Relaxed point defects in Sc3O4F (C2/m)

Each is one defect in a periodic cell, named by the atoms that it adds and removes. Nearby atoms may have rearranged, and its site needn't be the most stable one. Unless it was free, the lattice is the bulk crystal's, which may come from another functional.

One interstitial H atom (F10HO40Sc30, charge +1), relaxed in r2SCAN:
81
Lattice="10.3564 0 0.1078 -0.0732 0 10.4232 5.1782 -9.9538 0.0539" pbc="T T T"
O 3.096 -4.008 0.749
Sc 3.581 -2.033 0.745
Sc 8.784 -7.969 0.785
Sc 3.579 -6.001 0.752
O 8.278 -5.999 0.802
Sc 8.752 -4.006 0.808
O 8.274 -2.017 0.807
O 3.114 -0.02 0.764
Sc 8.753 -0.029 0.808
O 13.465 -7.992 0.854
F 10.819 -7.978 1.241
F 5.625 -5.973 1.201
F 10.799 -4.011 1.247
F 5.622 -2.019 1.192
F 0.458 -0.07 1.176
O 7.891 -7.991 2.623
O 7.831 -4.015 2.637
O 2.651 -2 2.573
O 7.856 -0.024 2.645
O 13.029 -6 2.69
Sc 2.075 -0.001 2.667
Sc 12.34 -7.982 2.836
Sc 7.177 -6.01 2.782
Sc 12.346 -4.012 2.835
Sc 7.163 -2.024 2.777
O 5.599 -9.451 3.956
H 5.547 -8.469 3.967
O 5.628 -6.246 3.997
O 5.626 -2.015 4.001
O 10.803 -7.998 4.057
O 10.808 -3.977 4.051
O 3.129 -4.003 4.427
O 3.059 -0.03 4.437
O 8.292 -6.004 4.492
O 8.309 -2.014 4.48
O 13.46 -7.988 4.558
Sc 3.714 -5.997 4.612
Sc 3.717 -2.017 4.61
Sc 8.905 -7.987 4.673
Sc 8.899 -4.016 4.664
Sc 8.795 -0.029 4.695
Sc 11.727 -7.973 5.933
Sc 6.554 -6.009 5.881
Sc 11.722 -4.006 5.924
Sc 6.538 -2.035 5.874
Sc 1.412 -0.008 5.913
O 7.148 -4.013 6.031
O 1.964 -2.004 5.984
O 7.164 -0.028 6.036
O 7.157 -7.989 6.07
O 12.335 -5.992 6.094
O 9.822 -7.99 6.537
O 4.646 -5.952 6.47
O 9.818 -4.018 6.529
O 4.635 -2.01 6.477
O 9.83 -0.1 6.485
Sc 3.11 -5.988 7.693
Sc 8.281 -4.007 7.746
Sc 3.105 -2.029 7.699
Sc 8.298 -7.97 7.767
O 2.42 -4.002 7.845
O 2.406 -0.022 7.842
Sc 8.299 -0.038 7.753
O 12.806 -7.996 7.944
O 7.602 -5.997 7.902
O 7.599 -2.015 7.893
F 9.851 -7.996 9.334
F 4.658 -6.012 9.284
F 9.83 -4.003 9.337
F 4.654 -2.01 9.282
F 9.849 -0.012 9.344
O 7.194 -7.991 9.741
Sc 6.699 -5.993 9.732
O 7.18 -4.008 9.736
O 2.009 -2.012 9.685
Sc 6.704 -2.019 9.727
Sc 1.528 -0.025 9.688
O 7.2 -0.03 9.727
Sc 11.903 -7.99 9.773
O 12.365 -5.998 9.784
Sc 11.874 -4.011 9.783

One interstitial H atom (F10HO40Sc30, charge -1), loosely relaxed in r2SCAN:
81
Lattice="10.3564 0 0.1078 -0.0732 0 10.4232 5.1782 -9.9538 0.0539" pbc="T T T"
H 10.545 -1.199 0.574
Sc 8.743 -7.993 0.836
Sc 3.579 -6.02 0.803
O 8.282 -5.991 0.842
O 3.099 -4.009 0.8
Sc 8.756 -3.987 0.845
Sc 3.561 -2.01 0.793
O 3.043 -0.031 0.816
O 13.434 -7.989 0.917
O 8.2 -2.025 0.878
Sc 8.934 -0.056 0.857
F 5.629 -5.916 1.237
F 5.594 -1.99 1.247
F 5.649 -9.072 1.342
F 10.794 -8.029 1.299
F 10.803 -4.099 1.292
O 2.649 -2.008 2.621
O 7.908 -7.968 2.698
O 13.034 -5.999 2.743
O 7.854 -4.007 2.684
O 7.91 -0.033 2.683
Sc 7.115 -9.938 2.797
Sc 7.181 -6.001 2.828
Sc 7.172 -2 2.821
Sc 12.376 -8.011 2.875
Sc 12.345 -4.003 2.88
O 5.633 -6.005 4.043
O 5.62 -1.996 4.04
O 0.43 -0.071 3.986
O 10.817 -8.003 4.094
O 10.802 -4.005 4.097
O 8.295 -5.995 4.549
O 3.121 -4.002 4.476
O 8.286 -2.023 4.538
O 3.092 -0.014 4.461
O 13.481 -7.989 4.597
Sc 3.705 -1.996 4.641
Sc 8.903 -7.995 4.702
Sc 3.721 -5.999 4.652
Sc 8.895 -4.007 4.71
Sc 8.889 -0.033 4.705
Sc 6.55 -6.003 5.919
Sc 6.547 -2.01 5.911
Sc 1.361 -0.034 5.862
Sc 11.718 -7.991 5.967
Sc 11.73 -4.005 5.965
O 1.97 -2.019 6.025
O 7.141 -7.994 6.081
O 12.327 -5.996 6.131
O 7.143 -4.005 6.092
O 7.145 -0.022 6.089
O 4.638 -5.998 6.526
O 4.64 -1.987 6.511
O 9.81 -8.011 6.58
O 9.818 -4.004 6.578
O 9.812 -0.057 6.571
Sc 3.088 -6.002 7.738
Sc 3.095 -1.988 7.739
Sc 8.255 -8.024 7.802
Sc 8.273 -4.004 7.795
Sc 8.284 -0.005 7.799
O 7.6 -6.002 7.935
O 2.418 -4.011 7.876
O 7.618 -2.009 7.946
O 2.356 -0.033 7.896
O 12.749 -7.982 7.99
F 4.659 -6.003 9.327
F 4.688 -1.973 9.319
F 14.998 -9.552 9.364
F 9.853 -8.03 9.385
F 9.841 -3.997 9.377
O 2.098 -2.033 9.667
O 7.22 -7.985 9.758
Sc 6.71 -6.014 9.771
O 12.366 -5.997 9.833
O 7.185 -4.007 9.771
Sc 11.891 -3.994 9.83
Sc 6.718 -1.996 9.785
Sc 1.418 -0.052 9.811
O 7.249 -0.031 9.785
Sc 11.906 -8.01 9.854

One interstitial H atom (F20HO80Sc60, atomic moments summing to 0.6 μB), loosely relaxed in r2SCAN:
161
Lattice="-5.105 5.9723 -10.4771 0.0732 -7.963 -10.4232 -10.4296 -3.9815 10.3155" pbc="T T T"
O -4.574 -1.99 -16.929
O -7.084 -3.98 -16.491
Sc -6.481 -1.988 -16.319
Sc -8.831 -3.982 -15.115
Sc -3.654 -1.992 -15.061
O -3.051 -3.982 -14.888
O -8.229 -1.991 -14.942
O -10.738 -3.98 -14.503
O -5.561 -1.99 -14.449
O -5.562 1.99 -14.447
Sc -7.104 -1.99 -13.237
O -7.782 -3.98 -13.082
O -7.781 0.001 -13.083
O -2.604 -5.971 -13.028
F -10.728 -3.981 -11.697
F -5.554 -5.971 -11.644
F -5.555 -1.99 -11.644
F -5.554 1.989 -11.642
Sc -8.681 -3.981 -11.255
Sc -8.682 0.001 -11.257
O -8.207 -5.972 -11.247
Sc -3.506 -5.973 -11.201
O -3.028 -3.981 -11.192
O -8.209 -1.99 -11.247
Sc -3.508 -1.989 -11.202
O -12.356 -5.975 -9.816
Sc -6.707 -5.971 -9.752
Sc -11.882 -3.985 -9.806
O -7.181 -3.98 -9.76
O -12.362 -1.99 -9.815
Sc -6.708 -1.989 -9.752
O -7.182 0.002 -9.761
Sc -6.707 1.993 -9.752
O -7.18 3.984 -9.762
Sc -1.527 -7.959 -9.699
O -2.012 -5.973 -9.708
Sc -1.526 -3.99 -9.698
O -2.021 -1.991 -9.7
F -15.013 -5.972 -9.419
F -9.835 -3.981 -9.363
F -9.835 0.002 -9.364
F -4.66 -5.97 -9.309
F -4.662 -1.989 -9.31
F -4.661 1.99 -9.309
O -12.774 -3.985 -7.977
O -2.428 -7.963 -7.872
O -7.607 -5.973 -7.925
O -2.427 -3.982 -7.872
O -7.609 -1.99 -7.925
O -2.426 0 -7.871
O -7.608 1.991 -7.925
Sc -8.283 -7.966 -7.773
Sc -13.461 -5.971 -7.827
Sc -8.284 -3.982 -7.77
Sc -13.468 -2.002 -7.825
Sc -8.285 0.001 -7.772
Sc -8.284 3.983 -7.772
Sc -3.106 -5.973 -7.719
Sc -3.11 -1.991 -7.717
Sc -3.106 1.991 -7.718
O -9.825 -7.964 -6.559
O -9.825 -3.981 -6.557
O -9.831 0.001 -6.563
O -4.648 -5.971 -6.505
O -4.65 -1.99 -6.505
O -4.648 1.99 -6.505
O -7.159 -7.96 -6.065
O -12.336 -5.973 -6.12
O -7.159 -3.981 -6.065
O -12.337 -1.991 -6.125
O -7.161 0.002 -6.067
O -1.98 -5.97 -6.014
O -1.984 -1.99 -6.013
Sc -11.732 -7.964 -5.95
Sc -6.555 -5.971 -5.895
Sc -11.732 -3.983 -5.948
Sc -6.557 -1.989 -5.895
Sc -11.738 0.003 -5.949
Sc -6.555 1.992 -5.894
Sc -1.378 -3.979 -5.839
Sc -8.906 -7.964 -4.691
Sc -8.907 -3.98 -4.689
Sc -14.085 -1.991 -4.746
Sc -8.909 0.002 -4.692
Sc -3.726 -5.973 -4.637
O -13.48 -3.982 -4.572
Sc -3.729 -1.992 -4.636
O -13.481 -0.002 -4.571
Sc -3.728 1.99 -4.636
O -8.303 -5.972 -4.516
O -3.125 -3.982 -4.463
O -8.303 -1.989 -4.518
O -3.125 -0.001 -4.463
O -8.303 1.991 -4.519
O -10.813 -7.963 -4.079
O -10.814 -3.98 -4.078
O -10.815 0.001 -4.082
O -5.633 -5.971 -4.026
O -5.636 -1.99 -4.027
O -5.635 1.992 -4.026
Sc -12.356 -7.963 -2.868
Sc -12.356 -3.98 -2.867
Sc -12.355 0 -2.867
Sc -7.174 -9.956 -2.813
Sc -7.174 -5.971 -2.816
Sc -1.998 -3.981 -2.758
Sc -7.176 -1.986 -2.814
Sc -1.999 0.001 -2.758
Sc -7.177 1.993 -2.814
O -7.855 -7.963 -2.656
O -13.034 -5.971 -2.712
O -7.856 -3.979 -2.655
O -13.034 -1.991 -2.713
O -7.856 0.004 -2.662
O -13.032 1.99 -2.715
O -2.676 -1.99 -2.606
F -10.803 -7.968 -1.275
F -10.803 -3.992 -1.274
F -10.803 -0.003 -1.276
F -5.625 -5.972 -1.22
F -5.623 -1.992 -1.222
F -0.447 0.001 -1.167
O -13.455 -3.981 -0.876
Sc -13.935 -1.989 -0.885
O -13.46 0.001 -0.879
Sc -13.932 1.992 -0.886
O -8.271 -9.956 -0.829
Sc -8.756 -7.976 -0.831
O -8.267 -5.973 -0.83
Sc -8.756 -3.967 -0.828
O -3.103 -3.981 -0.769
O -8.269 -1.988 -0.832
Sc -3.576 -1.991 -0.779
Sc -8.753 -0.001 -0.832
O -3.103 -0.001 -0.77
H -10.145 -5.932 0.403
Sc -11.951 -3.971 0.62
O -12.443 -1.99 0.607
Sc -11.957 -0.004 0.616
Sc -6.776 -5.972 0.675
O -7.259 -3.983 0.664
Sc -6.778 -1.987 0.669
O -7.252 0.002 0.661
F -9.908 -8.164 1.069
F -9.908 -3.71 1.068
F -4.73 -1.991 1.112
F -9.908 0.003 1.058
O -12.858 0 2.444
O -7.697 -5.972 2.491
O -7.665 -1.987 2.5
Sc -8.363 -3.968 2.651
O -9.901 -7.954 3.865
O -9.901 -4 3.865
O -4.72 -1.99 3.918
O -12.41 -1.992 4.303
O -7.233 -3.978 4.352
Sc -11.807 -3.982 4.477
Sc -6.626 -1.986 4.529
Sc -8.979 -3.985 5.733
O -8.375 -1.992 5.906
O -10.886 -3.98 6.345
